Relaxed crystal structures

WPt3 (P-6m2), relaxed in r2SCAN:
{"group": "P-6m2", "cell": {"a": 2.805, "c": 9.053}, "sites": [["W", "1a", 0, 0, 0], ["Pt", "1b", 0, 0, 0.5], ["Pt", "2h", "1/3", "2/3", 0.2376]]}

WPt3 (P2/m), relaxed in r2SCAN:
{"group": "P2/m", "cell": {"a": 4.844, "b": 2.754, "c": 9.319, "beta": 98.78}, "sites": [["W", "2m", 0.8679, 0, 0.1349], ["Pt", "2n", 0.3492, 0.5, 0.1079], ["Pt", "2m", 0.6183, 0, 0.368], ["Pt", "2n", 0.117, 0.5, 0.3711]]}

WPt3 (P-3m1), relaxed in r2SCAN:
{"group": "P-3m1", "cell": {"a": 2.802, "c": 18.145}, "sites": [["Pt", "2d", "1/3", "2/3", 0.0666], ["W", "2c", 0, 0, 0.1865], ["Pt", "2d", "1/3", "2/3", 0.3044], ["Pt", "2d", "1/3", "2/3", 0.5655]]}

WPt3 (R-3m), relaxed in r2SCAN:
{"group": "R-3m", "cell": {"a": 2.806, "c": 54.195}, "sites": [["Pt", "6c", 0, 0, 0.3556], ["W", "6c", 0, 0, 0.0624], ["Pt", "6c", 0, 0, 0.4353], ["Pt", "6c", 0, 0, 0.8119]]}

WPt3 (P-3m1), relaxed in r2SCAN:
{"group": "P-3m1", "cell": {"a": 2.806, "c": 36.132}, "sites": [["Pt", "2d", "1/3", "2/3", 0.0334], ["W", "2c", 0, 0, 0.0935], ["Pt", "2d", "1/3", "2/3", 0.153], ["Pt", "2d", "1/3", "2/3", 0.7816], ["Pt", "2c", 0, 0, 0.2837], ["W", "2d", "1/3", "2/3", 0.3434], ["Pt", "2c", 0, 0, 0.403], ["Pt", "2d", "1/3", "2/3", 0.5322]]}

WPt3 (P-3m1), relaxed in PBEsol:
{"group": "P-3m1", "cell": {"a": 2.793, "c": 35.918}, "sites": [["Pt", "2d", "1/3", "2/3", 0.0333], ["W", "2c", 0, 0, 0.0938], ["Pt", "2d", "1/3", "2/3", 0.1534], ["Pt", "2d", "1/3", "2/3", 0.7815], ["Pt", "2c", 0, 0, 0.2835], ["W", "2d", "1/3", "2/3", 0.3435], ["Pt", "2c", 0, 0, 0.4033], ["Pt", "2d", "1/3", "2/3", 0.532]]}

WPd3 (R-3m), relaxed in r2SCAN:
{"group": "R-3m", "cell": {"a": 2.789, "c": 53.821}, "sites": [["Pd", "6c", 0, 0, 0.3552], ["W", "6c", 0, 0, 0.0626], ["Pd", "6c", 0, 0, 0.4361], ["Pd", "6c", 0, 0, 0.8122]]}

WS3 (Im-3), relaxed in r2SCAN:
{"group": "Im-3", "cell": {"a": 8.491}, "sites": [["W", "8c", 0.25, 0.25, 0.25], ["S", "24g", 0, 0.3233, 0.1556]]}

WPt3 (Cm), relaxed in r2SCAN:
{"group": "Cm", "cell": {"a": 8.813, "b": 3.922, "c": 17.595, "beta": 90.12}, "sites": [["W", "2a", 0, 0, 0], ["W", "2a", 0.0006, 0, 0.4924], ["W", "2a", 0.1018, 0, 0.8465], ["W", "2a", 0.2024, 0, 0.6996], ["W", "2a", 0.5014, 0, 0.2465], ["Pt", "2a", 0.0976, 0, 0.3463], ["Pt", "2a", 0.1997, 0, 0.199], ["Pt", "2a", 0.2986, 0, 0.0429], ["Pt", "2a", 0.3037, 0, 0.5483], ["Pt", "2a", 0.4039, 0, 0.8959], ["Pt", "2a", 0.4072, 0, 0.3988], ["Pt", "2a", 0.5051, 0, 0.7467], ["Pt", "2a", 0.5951, 0, 0.0955], ["Pt", "2a", 0.6021, 0, 0.5991], ["Pt", "2a", 0.6942, 0, 0.9456], ["Pt", "2a", 0.7005, 0, 0.4524], ["Pt", "2a", 0.7965, 0, 0.7959], ["Pt", "2a", 0.8034, 0, 0.295], ["Pt", "2a", 0.902, 0, 0.6465], ["Pt", "2a", 0.9055, 0, 0.1479]]}
